Relaxed point defects in Hg2CdTe2S (Cmc21)

Each is one defect in a periodic cell, named by the atoms that it adds and removes. Nearby atoms may have rearranged, and its site needn't be the most stable one. Unless it was free, the lattice is the bulk crystal's, which may come from another functional.

One S vacancy (Cd8Hg16S7Te16, charge +2), loosely relaxed in r2SCAN:
47
Lattice="0 -7.7383 7.3474 0 -7.7383 -7.3474 13.443 0 0" pbc="T T T"
Cd 6.724 -8.813 -4.029
Hg 2.195 -9.153 -3.696
Hg 11.257 -9.133 -3.693
Hg 4.662 -5.209 -3.608
Hg 8.781 -5.209 -3.62
Cd 0 -4.993 -3.185
S 0.001 -10.34 -2.988
Te 4.593 -10.308 -2.878
Te 8.859 -10.302 -2.884
S 6.723 -6.551 -2.869
Te 2.271 -6.476 -2.802
Te 11.171 -6.47 -2.789
Cd -0.001 -9.867 -0.564
Hg 2.702 -14.395 -0.258
Cd 6.716 -14.342 -0.282
Cd 6.72 -6.694 -0.333
Cd 13.439 -2.767 -0.263
Hg 10.742 -14.409 -0.243
Hg 4.64 -10.165 -0.096
Hg 8.805 -10.167 -0.105
Hg 4.653 -2.529 0.018
Hg 8.765 -2.531 0.009
Hg 2.163 -6.355 0.073
Hg 11.277 -6.357 0.09
S 6.722 -8.959 0.812
Te 4.597 -5.209 0.821
Te 8.838 -5.21 0.821
S 0.001 -5.097 0.807
Te 2.193 -1.382 0.829
Te 11.235 -1.393 0.831
S 6.714 -1.18 0.784
Te 4.605 -12.832 0.893
Te 8.833 -12.837 0.882
Te 2.214 -9.088 0.862
Te 11.225 -9.092 0.864
Cd 6.725 -8.793 3.346
Cd 0.009 -4.945 3.357
Hg 4.671 -5.263 3.638
Hg 8.785 -5.263 3.641
Hg 2.18 -9.174 3.707
Hg 11.269 -9.152 3.715
Te 2.194 -6.421 4.402
Te 11.261 -6.409 4.42
S 0 -10.294 4.541
Te 4.596 -10.268 4.523
Te 8.854 -10.266 4.518
S 6.727 -6.533 4.518

One S vacancy (Cd8Hg16S7Te16, charge -2), relaxed in r2SCAN:
47
Lattice="0 -7.7383 7.3474 0 -7.7383 -7.3474 13.443 0 0" pbc="T T T"
Cd 6.698 -8.894 -4.022
Hg 2.105 -9.233 -3.949
Hg 11.266 -9.249 -3.884
Hg 4.597 -5.26 -3.831
Hg 8.772 -5.268 -3.84
Cd 13.27 -5.085 -3.574
S 13.419 -10.452 -3.041
Te 4.513 -10.329 -2.881
S 6.678 -6.574 -2.908
Te 2.167 -6.5 -2.899
Te 8.859 -10.341 -2.843
Te 11.064 -6.603 -2.673
Cd 0.149 -10.508 -0.494
Cd 6.744 -6.635 -0.351
Cd 6.736 -14.379 -0.284
Hg 1.461 -12.922 -0.256
Cd 0.004 -2.719 -0.168
Hg 4.704 -10.359 0.023
Hg 8.831 -10.4 0.041
Hg 2.097 -6.327 -0.049
Hg 8.971 -2.457 0.024
Hg 4.471 -2.388 0.022
Hg 11.258 -6.547 0.143
Te 4.44 -13.054 0.713
Te 9.054 -13.095 0.719
Te 4.55 -5.161 0.748
Te 11.293 -1.079 0.715
Te 2.128 -1.018 0.654
Te 2.246 -9.054 0.768
S 6.775 -8.951 0.784
S 13.39 -5.12 0.768
S 6.729 -1.259 0.772
Te 11.375 -9.29 0.858
Te 8.886 -5.199 0.882
Hg 12.21 -13.323 1.232
Cd 13.417 -5.131 3.338
Cd 6.729 -8.847 3.361
Hg 2.087 -9.231 3.615
Hg 4.55 -5.324 3.608
Hg 11.332 -9.029 3.73
Hg 8.957 -5.373 3.755
Te 4.562 -10.331 4.475
Te 8.892 -10.33 4.487
Te 2.176 -6.546 4.455
S 6.714 -6.549 4.474
S 13.421 -10.439 4.567
Te 11.335 -6.437 4.756

One S vacancy (Cd8Hg16S7Te16, charge -1, atomic moments summing to 0.6 μB), relaxed in r2SCAN:
47
Lattice="0 -7.7383 7.3474 0 -7.7383 -7.3474 13.443 0 0" pbc="T T T"
Cd 6.713 -8.857 -4.014
Hg 2.094 -9.254 -3.924
Hg 11.28 -9.307 -3.847
Hg 4.563 -5.252 -3.794
Hg 8.733 -5.234 -3.806
Cd 13.286 -5.069 -3.641
S 13.439 -10.494 -2.972
Te 4.52 -10.288 -2.866
Te 2.149 -6.507 -2.911
S 6.665 -6.544 -2.893
Te 8.853 -10.338 -2.845
Te 11.089 -6.586 -2.792
Cd 0.156 -10.589 -0.437
Cd 6.733 -14.391 -0.301
Cd 6.735 -6.606 -0.329
Cd 0.002 -2.725 -0.204
Hg 1.508 -13.212 -0.132
Hg 2.085 -6.36 -0.061
Hg 8.839 -10.373 0.034
Hg 4.712 -10.3 0.027
Hg 11.284 -6.507 0.045
Hg 4.472 -2.409 0.042
Hg 8.958 -2.422 0.014
Te 4.444 -13.004 0.733
Te 2.121 -1.034 0.676
Te 9.055 -13.067 0.751
Te 11.378 -9.253 0.818
Te 2.218 -9.099 0.809
S 6.782 -8.933 0.79
Te 4.516 -5.178 0.787
Te 8.918 -5.181 0.847
S 13.396 -5.114 0.754
S 6.721 -1.244 0.782
Te 11.318 -1.093 0.753
Hg 12.186 -13.431 0.999
Cd 13.372 -5.133 3.318
Cd 6.736 -8.835 3.363
Hg 2.1 -9.235 3.68
Hg 11.326 -8.998 3.681
Hg 8.967 -5.362 3.714
Hg 4.579 -5.273 3.657
S 13.404 -10.431 4.529
Te 4.574 -10.318 4.496
Te 8.905 -10.304 4.487
Te 2.158 -6.49 4.474
S 6.724 -6.531 4.475
Te 11.317 -6.431 4.772

One Te vacancy (Cd8Hg16S8Te15, charge +2), relaxed in r2SCAN:
47
Lattice="0 -7.7383 7.3474 0 -7.7383 -7.3474 13.443 0 0" pbc="T T T"
Cd 12.949 -4.688 -4.168
Cd 6.782 -8.836 -4.058
Hg 2.161 -9.776 -3.839
Hg 11.242 -9.147 -3.779
Hg 5.222 -4.914 -3.838
Hg 8.965 -5.29 -3.664
S 13.38 -10.393 -2.883
S 6.806 -6.576 -2.858
Te 4.637 -10.274 -2.821
Te 8.874 -10.292 -2.83
Te 11.37 -6.48 -2.794
Cd 6.745 -14.386 -0.326
Cd 13.379 -10.494 -0.346
Cd 6.757 -6.68 -0.304
Cd 0.005 -2.78 -0.31
Hg 2.085 -14.054 0.041
Hg 11.261 -14.104 -0.029
Hg 4.657 -10.211 0.042
Hg 8.852 -10.228 0.01
Hg 8.851 -2.482 -0.04
Hg 4.611 -2.446 0.046
Hg 11.273 -6.361 0.074
Hg 2.113 -6.315 0.607
Te 2.168 -9.083 0.741
Te 4.55 -12.935 0.819
Te 8.877 -12.925 0.849
S 13.393 -12.798 0.764
Te 11.27 -9.062 0.848
S 6.739 -8.955 0.823
Te 4.602 -5.171 0.821
Te 8.862 -5.167 0.828
Te 2.16 -1.303 0.826
Te 11.275 -1.322 0.779
S 6.739 -1.209 0.77
S 13.4 -5.061 0.853
Cd 6.718 -8.818 3.374
Cd 13.368 -4.997 3.43
Hg 2.071 -9.087 3.576
Hg 11.277 -9.126 3.698
Hg 4.639 -5.274 3.703
Hg 8.827 -5.241 3.658
S 0.012 -10.375 4.487
Te 8.865 -10.319 4.483
Te 4.495 -10.221 4.538
S 6.738 -6.529 4.484
Te 2.174 -6.412 4.536
Te 11.225 -6.443 4.498

One Te vacancy (Cd8Hg16S8Te15, charge -2), relaxed in r2SCAN:
47
Lattice="0 -7.7383 7.3474 0 -7.7383 -7.3474 13.443 0 0" pbc="T T T"
Cd 6.801 -8.792 -3.95
Hg 2.411 -9.429 -3.842
Cd 13.363 -4.835 -3.815
Hg 11.45 -9.137 -3.602
Hg 3.756 -6.817 -3.575
Hg 8.768 -5.276 -3.59
Te 4.77 -10.466 -2.761
S 0.183 -10.29 -2.752
Te 8.981 -10.28 -2.798
S 6.708 -6.532 -2.829
Te 11.28 -6.404 -2.756
Hg 1.609 -5.898 -1.641
Cd 6.605 -14.309 -0.292
Cd 6.637 -6.624 -0.287
Cd 13.437 -2.767 -0.254
Cd 0.206 -10.437 -0.122
Hg 4.679 -2.571 -0.14
Hg 2.334 -13.944 0.013
Hg 11.373 -13.965 0.111
Hg 4.45 -10.264 0.143
Hg 8.818 -10.152 0.087
Hg 8.845 -2.451 0.059
Hg 11.383 -6.218 0.155
Te 4.318 -5.263 0.624
Te 2.227 -8.675 0.685
Te 11.313 -9.021 0.847
Te 2.22 -1.274 0.751
S 6.712 -1.168 0.824
Te 8.869 -12.898 0.869
S 6.697 -8.933 0.869
Te 8.847 -5.18 0.879
S 0.033 -5.012 0.902
Te 11.293 -1.248 0.89
S 0.095 -12.773 0.979
Te 4.627 -12.877 1.134
Hg 4.594 -5.321 3.389
Cd -0.001 -4.845 3.413
Hg 2.388 -9.03 3.517
Cd 6.621 -8.912 3.455
Hg 11.385 -9.097 3.698
Hg 8.829 -5.284 3.746
Te 4.532 -10.565 4.397
S 0.1 -10.263 4.527
Te 8.937 -10.262 4.541
S 6.686 -6.555 4.49
Te 2.168 -6.356 4.538
Te 11.311 -6.371 4.59

One Te vacancy (Cd8Hg16S8Te15, charge -1, atomic moments summing to 0.6 μB), relaxed in r2SCAN:
47
Lattice="0 -7.7383 7.3474 0 -7.7383 -7.3474 13.443 0 0" pbc="T T T"
Cd 13.087 -4.713 -4.088
Hg 2.225 -9.635 -3.857
Cd 6.773 -8.73 -3.949
Hg 11.339 -9.113 -3.729
Hg 8.765 -5.307 -3.576
Hg 3.768 -5.78 -3.349
S 0.016 -10.409 -2.857
Te 8.914 -10.26 -2.815
S 6.637 -6.473 -2.821
Te 11.334 -6.424 -2.782
Te 4.644 -10.239 -2.712
Hg 2.234 -6.466 -1.106
Cd 0.101 -10.475 -0.27
Cd 6.68 -6.629 -0.271
Cd 0.054 -2.832 -0.274
Cd 6.665 -14.329 -0.243
Hg 4.657 -2.557 -0.052
Hg 11.311 -14.063 -0.019
Hg 2.293 -13.94 -0.029
Hg 8.819 -2.474 0.027
Hg 8.819 -10.171 0.072
Hg 11.445 -6.225 0.147
Hg 4.477 -10.273 0.214
S 0.026 -12.804 0.812
Te 11.302 -9.031 0.812
Te 2.15 -8.832 0.765
Te 4.465 -5.221 0.824
Te 8.915 -5.199 0.835
S 0.198 -5.132 0.752
Te 2.209 -1.255 0.798
Te 11.307 -1.321 0.794
S 6.726 -1.179 0.844
Te 8.899 -12.908 0.881
S 6.693 -8.939 0.866
Te 4.593 -12.919 1.133
Cd 0.023 -4.974 3.275
Cd 6.679 -8.846 3.438
Hg 2.314 -9.078 3.606
Hg 4.666 -5.194 3.625
Hg 11.355 -9.111 3.674
Hg 8.813 -5.24 3.694
Te 4.578 -10.444 4.476
S 0.094 -10.34 4.501
Te 8.925 -10.285 4.512
S 6.723 -6.523 4.542
Te 2.199 -6.36 4.519
Te 11.298 -6.39 4.483

One Cd vacancy (Cd7Hg16S8Te16, charge -2), relaxed in r2SCAN:
47
Lattice="0 -7.7383 7.3474 0 -7.7383 -7.3474 13.443 0 0" pbc="T T T"
Cd 6.719 -8.837 -3.965
Hg 2.119 -8.949 -3.58
Hg 11.322 -8.948 -3.574
Hg 4.467 -5.389 -3.595
Hg 8.984 -5.39 -3.599
S 0 -10.377 -2.893
S 6.726 -6.523 -2.864
Te 1.912 -6.25 -2.948
Te 11.532 -6.255 -2.939
Te 4.53 -10.277 -2.83
Te 8.91 -10.276 -2.832
Cd 6.716 -14.372 -0.285
Cd 13.439 -10.61 -0.341
Cd 6.719 -6.652 -0.302
Cd 13.441 -2.748 -0.312
Hg 2.105 -6.395 -0.163
Hg 11.335 -6.394 -0.149
Hg 1.992 -14.031 -0.01
Hg 11.434 -14.035 -0.005
Hg 4.556 -10.243 0.049
Hg 8.882 -10.237 0.045
Hg 4.568 -2.467 -0.032
Hg 8.869 -2.464 -0.037
Te 4.521 -12.966 0.847
Te 8.908 -12.963 0.844
Te 2.129 -9.062 0.849
S 6.717 -8.961 0.814
Te 4.528 -5.201 0.804
Te 8.91 -5.199 0.8
S -0.001 -5.08 0.798
S 6.719 -1.221 0.816
S 13.435 -12.798 0.884
Te 11.307 -9.06 0.857
Te 2.17 -1.292 0.863
Te 11.266 -1.296 0.869
Cd 0.002 -4.945 3.338
Cd 6.721 -8.847 3.379
Hg 4.584 -5.26 3.66
Hg 8.853 -5.26 3.654
Hg 1.987 -9.227 3.752
Hg 11.45 -9.216 3.758
S 13.438 -10.551 4.521
Te 4.54 -10.316 4.469
Te 8.903 -10.315 4.466
S 6.72 -6.529 4.489
Te 2.164 -6.448 4.473
Te 11.274 -6.442 4.475

One interstitial S atom (Cd8Hg16S9Te16, charge -2), loosely relaxed in r2SCAN:
49
Lattice="0 -7.7383 7.3474 0 -7.7383 -7.3474 13.443 0 0" pbc="T T T"
Cd 6.678 -9.01 -4.094
Cd 13.392 -4.858 -4.089
Hg 2.137 -9.12 -3.711
Hg 11.358 -9.106 -3.651
Hg 8.787 -5.382 -3.65
Hg 4.595 -5.311 -3.539
Te 2.025 -6.394 -2.971
S 0.002 -10.447 -2.905
S 6.715 -6.662 -2.875
Te 11.312 -6.388 -2.886
Te 8.96 -10.201 -2.722
Te 4.427 -10.156 -2.563
Cd 6.739 -14.034 -0.421
Cd 13.372 -10.666 -0.382
Cd 6.604 -6.693 -0.299
Cd 0.079 -2.825 -0.275
Hg 1.733 -6.731 -0.143
Hg 11.282 -14.164 -0.037
Hg 2.271 -14.109 0.006
Hg 11.123 -6.228 -0.013
Hg 8.781 -2.282 -0.024
Hg 8.944 -10.109 0.132
Hg 4.521 -9.993 0.185
Hg 4.828 -2.655 0.301
Te 4.144 -5.608 0.502
S 0.005 -12.935 0.738
S 6.872 -0.773 0.675
Te 11.398 -8.983 0.819
Te 8.779 -5.092 0.771
S 13.366 -5.12 0.809
Te 2.292 -1.378 0.789
Te 11.335 -1.367 0.835
Te 4.565 -12.802 0.941
Te 8.965 -12.826 0.854
S 6.78 -8.935 0.941
Te 1.952 -9.264 1.031
S 6.35 -3.604 2.14
Hg 4.655 -5.129 3.359
Cd 0.025 -5.037 3.357
Cd 6.75 -8.849 3.501
Hg 8.773 -5.106 3.635
Hg 11.346 -9.104 3.66
Hg 2.22 -9.089 3.881
S 6.738 -6.491 4.424
S 0.016 -10.372 4.523
Te 8.951 -10.358 4.484
Te 11.232 -6.397 4.466
Te 2.307 -6.33 4.485
Te 4.622 -10.326 4.696

One interstitial S atom (Cd8Hg16S9Te16, charge -1, atomic moments summing to 0.6 μB), relaxed in r2SCAN:
49
Lattice="0 -7.7383 7.3474 0 -7.7383 -7.3474 13.443 0 0" pbc="T T T"
Cd 6.643 -9.053 -4.13
Cd 13.424 -4.883 -4.049
Hg 11.284 -9.118 -3.654
Hg 8.825 -5.375 -3.673
Hg 2.1 -9.092 -3.634
Hg 4.652 -5.324 -3.484
S 13.415 -10.409 -2.874
S 6.764 -6.688 -2.917
Te 2.078 -6.368 -2.88
Te 11.324 -6.405 -2.869
Te 8.88 -10.275 -2.799
Te 4.451 -10.127 -2.574
Cd 6.77 -14.075 -0.382
Cd 6.716 -6.754 -0.356
Cd 13.409 -10.616 -0.344
Cd 0.06 -2.795 -0.296
Hg 2.276 -14.062 0.03
Hg 11.324 -14.136 -0.019
Hg 1.709 -6.631 -0.046
Hg 11.135 -6.241 -0.012
Hg 8.838 -2.32 -0.04
Hg 8.947 -10.132 0.064
Hg 4.611 -10.056 0.187
Hg 4.712 -2.436 0.17
Te 4.279 -5.609 0.448
S 6.89 -0.85 0.697
S 0.031 -12.892 0.768
Te 8.992 -12.832 0.841
Te 11.382 -8.981 0.803
Te 8.792 -5.106 0.777
S 13.342 -5.07 0.837
Te 2.213 -1.327 0.849
Te 11.337 -1.341 0.841
S 6.821 -8.956 0.941
Te 4.596 -12.823 0.97
Te 2.045 -9.206 0.98
S 6.05 -3.76 1.936
Cd 0.003 -4.982 3.388
Cd 6.756 -8.818 3.498
Hg 4.565 -5.113 3.544
Hg 11.319 -9.132 3.638
Hg 8.823 -5.225 3.627
Hg 2.191 -9.118 3.821
S 6.711 -6.47 4.449
S 0.007 -10.37 4.509
Te 8.932 -10.358 4.479
Te 2.253 -6.355 4.499
Te 11.262 -6.427 4.482
Te 4.607 -10.308 4.65

One interstitial Te atom (Cd8Hg16S8Te17, charge -2), relaxed in r2SCAN:
49
Lattice="0 -7.7383 7.3474 0 -7.7383 -7.3474 13.443 0 0" pbc="T T T"
Cd 5.505 -7.928 -4.441
Cd 13.434 -4.959 -3.981
Hg 10.975 -9.431 -3.597
Hg 1.657 -8.7 -3.384
Hg 9.178 -5.452 -3.336
Te 4.131 -9.97 -3.171
Hg 5.27 -4.646 -3.182
S 13.267 -10.434 -2.814
Te 8.458 -10.258 -2.845
Te 11.529 -6.718 -2.75
S 6.829 -6.535 -2.658
Te 2.234 -6.073 -2.719
Te 5.062 -12.849 -0.72
Cd 7.097 -14.754 -0.461
Hg 4.899 -9.945 -0.525
Hg 1.653 -14.563 -0.308
Cd 13.423 -10.596 -0.266
Cd 13.385 -2.966 -0.306
Hg 8.958 -10.526 -0.12
Cd 6.593 -6.634 -0.101
Hg 8.86 -2.578 0.047
Hg 2.072 -6.617 0.057
Hg 11.25 -6.503 0.089
Hg 4.591 -2.679 0.125
Hg 11.193 -14.144 0.153
S 13.38 -12.911 0.832
Te 2.266 -9.356 0.839
S 6.821 -9.022 0.796
Te 11.229 -9.199 0.945
Te 8.886 -5.26 0.928
S 13.367 -5.225 0.88
Te 2.005 -1.532 0.947
Te 11.254 -1.424 0.896
S 6.687 -1.346 0.915
Te 8.825 -13.069 1.09
Te 4.416 -5.308 1.101
Te 3.913 -13.515 1.837
Cd 6.561 -8.987 3.3
Cd 0.186 -4.968 3.391
Hg 1.475 -8.88 3.54
Hg 10.966 -9.012 3.811
Hg 9.133 -5.112 3.789
Hg 5.813 -4.989 3.794
Te 2.374 -6.425 4.392
S 13.159 -10.433 4.509
S 7.786 -7.2 4.51
Te 8.742 -10.523 4.557
Te 11.497 -6.399 4.641
Te 4.297 -9.934 4.657

One interstitial Hg atom (Cd8Hg17S8Te16, charge +2), loosely relaxed in r2SCAN:
49
Lattice="0 -7.7383 7.3474 0 -7.7383 -7.3474 13.443 0 0" pbc="T T T"
Hg 3.514 -5.844 -4.701
Cd 6.648 -8.941 -4.039
Cd 13.347 -5.056 -4.028
Hg 1.946 -9.233 -3.683
Hg 11.229 -9.231 -3.734
Hg 9.047 -5.277 -3.732
S 13.336 -10.513 -2.904
Te 4.453 -10.278 -2.893
Hg 5.599 -4.693 -2.864
Te 8.813 -10.309 -2.84
S 6.934 -6.675 -2.758
Te 11.3 -6.557 -2.822
Te 1.983 -6.543 -2.689
Cd 13.363 -10.609 -0.375
Cd 6.804 -14.479 -0.325
Hg 1.898 -14.265 -0.27
Cd 13.423 -2.844 -0.35
Cd 6.887 -6.729 -0.179
Hg 4.651 -9.976 -0.068
Hg 11.301 -14.135 -0.003
Hg 8.909 -10.281 -0.02
Hg 11.337 -6.452 0.007
Hg 8.901 -2.524 -0.015
Hg 4.583 -2.419 0.074
Te 4.498 -12.885 0.315
Hg 2.233 -6.287 0.36
Te 2.12 -9.093 0.681
Te 8.886 -12.968 0.824
S 0.001 -12.876 0.778
Te 4.692 -5.166 0.828
S 0.005 -5.133 0.765
Te 2.11 -1.372 0.822
Te 11.3 -1.356 0.803
S 6.753 -1.262 0.79
Te 11.296 -9.124 0.855
S 6.782 -9.025 0.858
Te 8.981 -5.197 0.868
Cd 13.366 -5.042 3.305
Hg 1.727 -9.159 3.439
Cd 6.721 -8.813 3.391
Hg 11.21 -9.147 3.686
Hg 4.651 -5.259 3.714
Hg 8.866 -5.26 3.697
Te 2.163 -6.513 4.303
S 13.318 -10.509 4.455
Te 8.819 -10.352 4.504
Te 4.388 -10.08 4.513
S 6.748 -6.53 4.48
Te 11.259 -6.477 4.511

One interstitial Cd atom (Cd9Hg16S8Te16, charge +2), relaxed in r2SCAN:
49
Lattice="0 -7.7383 7.3474 0 -7.7383 -7.3474 13.443 0 0" pbc="T T T"
Cd 13.421 -4.963 -3.962
Cd 6.755 -8.616 -3.903
Hg 4.555 -5.202 -3.687
Hg 8.841 -5.205 -3.692
Hg 2.159 -9.135 -3.647
Hg 11.362 -9.097 -3.637
Te 4.632 -10.325 -2.891
Te 8.879 -10.269 -2.871
S 0.02 -10.35 -2.828
Te 2.17 -6.417 -2.849
S 6.701 -6.386 -2.831
Te 11.232 -6.392 -2.823
Cd 13.42 -2.734 -0.352
Cd 6.694 -14.415 -0.269
Cd 13.426 -10.495 -0.28
Cd 6.702 -6.657 -0.306
Hg 1.856 -6.481 -0.059
Hg 4.402 -2.444 -0.125
Hg 8.966 -2.377 -0.105
Hg 2.059 -14.055 0.039
Hg 11.309 -14.052 0.04
Hg 4.651 -10.276 -0.006
Hg 8.796 -10.243 -0.009
Hg 11.473 -6.455 -0.024
Te 4.525 -12.961 0.824
Te 8.853 -12.94 0.827
S 13.411 -12.786 0.837
Te 2.209 -9.093 0.811
Te 11.225 -9.076 0.846
S 6.711 -8.948 0.791
Te 4.487 -5.213 0.826
Te 8.869 -5.161 0.837
S 13.413 -5.009 0.83
Te 2.099 -1.285 0.864
S 6.695 -1.314 0.875
Te 11.311 -1.277 0.868
Cd 6.637 -3.732 2.14
Cd 6.739 -8.82 3.331
Cd 13.42 -4.873 3.375
Hg 2.095 -9.134 3.653
Hg 11.341 -9.093 3.689
Hg 4.492 -5.442 3.793
Hg 8.893 -5.327 3.786
Te 4.549 -10.247 4.448
S 13.435 -10.388 4.465
Te 8.9 -10.25 4.462
S 6.716 -6.553 4.518
Te 2.05 -6.439 4.532
Te 11.319 -6.401 4.537

S in place of one Hg atom (Cd8Hg15S9Te16, charge +2), relaxed in r2SCAN:
48
Lattice="0 -7.7383 7.3474 0 -7.7383 -7.3474 13.443 0 0" pbc="T T T"
Cd 6.762 -8.845 -4.012
Cd 13.22 -4.837 -4.034
Hg 11.311 -9.096 -3.652
Hg 8.839 -5.26 -3.671
Hg 4.51 -5.483 -3.625
Hg 2.116 -9.053 -3.461
Te 4.545 -10.315 -2.915
S 6.694 -6.556 -2.889
Te 1.997 -6.351 -2.869
S 0.01 -10.363 -2.849
Te 8.892 -10.29 -2.849
Te 11.243 -6.406 -2.776
Cd 6.773 -14.492 -0.393
Cd 13.328 -10.492 -0.292
Cd 6.707 -6.678 -0.32
Hg 4.906 -2.65 -0.172
Cd 13.423 -2.691 -0.237
S 2.37 -14.369 -0.059
Hg 4.447 -9.853 -0.141
Hg 8.893 -10.196 -0.027
Hg 2.039 -6.341 -0.04
Hg 8.966 -2.5 -0.035
Hg 11.251 -13.966 0.116
Hg 11.348 -6.224 0.072
Te 4.399 -13.145 0.681
Te 2.46 -1.239 0.748
Te 8.738 -12.887 0.839
S 13.32 -12.722 0.835
S 6.681 -9.005 0.756
Te 4.495 -5.231 0.84
Te 8.842 -5.18 0.816
S 6.802 -1.257 0.785
Te 2.055 -9.012 0.925
Te 11.25 -8.956 0.852
S 0.059 -4.982 0.929
Te 11.298 -1.236 0.869
Cd 6.777 -8.847 3.295
Cd 13.388 -4.955 3.499
Hg 8.927 -5.231 3.634
Hg 11.314 -9.087 3.678
Hg 4.712 -5.315 3.673
Hg 2.16 -9.314 3.779
Te 4.638 -10.43 4.361
S 6.79 -6.563 4.429
Te 8.904 -10.291 4.488
S 13.422 -10.357 4.567
Te 2.297 -6.532 4.604
Te 11.278 -6.422 4.597

S in place of one Hg atom (Cd8Hg15S9Te16, charge +1, atomic moments summing to 0.6 μB), loosely relaxed in r2SCAN:
48
Lattice="0 -7.7383 7.3474 0 -7.7383 -7.3474 13.443 0 0" pbc="T T T"
Cd 13.264 -4.831 -4.053
Cd 6.724 -8.843 -3.997
Hg 11.301 -9.09 -3.673
Hg 8.833 -5.258 -3.673
Hg 4.513 -5.419 -3.618
Hg 2.129 -9.078 -3.441
Te 4.561 -10.365 -2.89
S 13.423 -10.357 -2.859
Te 8.882 -10.281 -2.851
S 6.696 -6.549 -2.877
Te 2.016 -6.36 -2.861
Te 11.253 -6.392 -2.808
Cd 6.768 -14.486 -0.365
Cd 13.315 -10.532 -0.305
Cd 6.742 -6.707 -0.324
Cd 13.439 -2.661 -0.284
Hg 4.486 -9.871 -0.14
Hg 4.857 -2.641 -0.148
Hg 8.907 -10.201 -0.019
Hg 2.085 -6.349 -0.021
Hg 11.337 -6.228 0.034
Hg 8.957 -2.492 -0.031
S 2.516 -14.508 0.099
Hg 11.29 -13.933 0.093
Te 4.463 -13.182 0.78
Te 8.775 -12.896 0.832
S 13.362 -12.743 0.821
S 6.703 -9.014 0.794
Te 11.266 -8.951 0.848
Te 4.552 -5.261 0.819
Te 8.85 -5.177 0.824
S 0.046 -4.97 0.84
S 6.797 -1.265 0.799
Te 11.301 -1.224 0.843
Te 2.059 -9.051 0.868
Te 2.464 -1.362 0.884
Cd 6.742 -8.852 3.345
Cd 13.351 -4.917 3.391
Hg 2.142 -9.112 3.729
Hg 11.329 -9.08 3.687
Hg 4.597 -5.41 3.663
Hg 8.875 -5.243 3.655
Te 4.567 -10.371 4.396
S 0.008 -10.338 4.526
Te 8.906 -10.284 4.486
S 6.747 -6.555 4.451
Te 2.144 -6.414 4.513
Te 11.258 -6.398 4.567

S in place of one Cd atom (Cd7Hg16S9Te16, charge +2), relaxed in r2SCAN:
48
Lattice="0 -7.7383 7.3474 0 -7.7383 -7.3474 13.443 0 0" pbc="T T T"
Cd 6.722 -8.75 -4.034
Hg 2.079 -9.31 -3.807
Hg 11.311 -9.177 -3.803
Hg 4.63 -5.163 -3.776
Hg 8.946 -5.287 -3.711
S 0.123 -4.863 -3.507
S 13.407 -10.391 -2.884
Te 4.559 -10.185 -2.85
S 6.726 -6.471 -2.902
Te 8.871 -10.172 -2.831
Te 2.05 -6.396 -2.807
Te 11.414 -6.443 -2.753
S 0.175 -3.046 -2.706
Cd 6.73 -14.401 -0.353
Cd 6.709 -6.701 -0.366
Cd 0.008 -10.633 -0.346
Cd 0.035 -2.906 -0.082
Hg 11.364 -14.054 0.006
Hg 2.044 -14.008 -0.028
Hg 4.627 -10.27 0.012
Hg 8.794 -10.284 0.033
Hg 8.843 -2.481 0.045
Hg 11.228 -6.366 0.127
Hg 2.151 -6.305 0.1
Hg 4.601 -2.485 0.121
S 13.423 -12.859 0.75
Te 2.153 -9.075 0.7
Te 11.279 -9.122 0.738
Te 11.289 -1.325 0.745
Te 4.534 -12.976 0.78
Te 8.896 -12.982 0.816
S 6.709 -8.965 0.811
Te 4.592 -5.199 0.829
Te 8.815 -5.186 0.824
Te 2.169 -1.278 0.767
S 6.727 -1.204 0.784
S 13.417 -5.209 0.898
Hg 2.514 -8.957 3.425
Hg 10.829 -8.874 3.445
Cd 6.703 -8.79 3.358
Cd 13.427 -4.983 3.427
Hg 4.591 -5.177 3.684
Hg 8.798 -5.146 3.67
Te 8.799 -10.348 4.54
S 6.708 -6.478 4.455
Te 2.178 -6.413 4.48
Te 11.219 -6.368 4.51
Te 4.6 -10.3 4.586

S in place of one Cd atom (Cd7Hg16S9Te16, charge +1, atomic moments summing to 0.6 μB), relaxed in r2SCAN:
48
Lattice="0 -7.7383 7.3474 0 -7.7383 -7.3474 13.443 0 0" pbc="T T T"
Cd 6.693 -8.791 -4.032
Hg 2.054 -9.289 -3.771
Hg 11.246 -9.13 -3.735
Hg 8.885 -5.377 -3.725
Hg 4.606 -5.197 -3.747
S 0.457 -4.654 -3.485
S 13.378 -10.402 -2.891
Te 8.823 -10.257 -2.862
S 6.687 -6.513 -2.893
Te 11.36 -6.427 -2.911
Te 4.527 -10.193 -2.813
Te 2.148 -6.359 -2.739
S 0.485 -2.857 -2.596
Cd 0.008 -10.659 -0.351
Cd 6.716 -6.683 -0.35
Cd 6.709 -14.402 -0.344
Hg 11.223 -6.392 -0.118
Hg 11.335 -14.101 0.01
Hg 1.998 -13.942 -0.043
Hg 8.816 -10.278 -0.011
Cd 0.085 -2.867 -0.014
Hg 8.844 -2.491 0.02
Hg 4.62 -10.251 0.057
Hg 4.593 -2.49 0.059
Hg 2.141 -6.321 0.172
Te 11.284 -9.106 0.716
Te 4.515 -12.965 0.785
Te 8.87 -12.975 0.79
S 13.362 -12.867 0.776
Te 2.138 -9.099 0.757
S 6.727 -8.96 0.804
Te 8.852 -5.205 0.8
Te 11.277 -1.353 0.774
Te 2.212 -1.219 0.816
S 6.726 -1.215 0.782
Te 4.594 -5.188 0.851
S 13.38 -5.211 0.861
Cd 6.729 -8.794 3.348
Hg 10.795 -8.871 3.417
Cd 13.409 -4.993 3.392
Hg 2.375 -9.05 3.53
Hg 8.779 -5.212 3.637
Hg 4.572 -5.173 3.703
Te 8.799 -10.387 4.512
Te 4.635 -10.294 4.548
S 6.681 -6.497 4.458
Te 2.161 -6.422 4.474
Te 11.21 -6.382 4.503
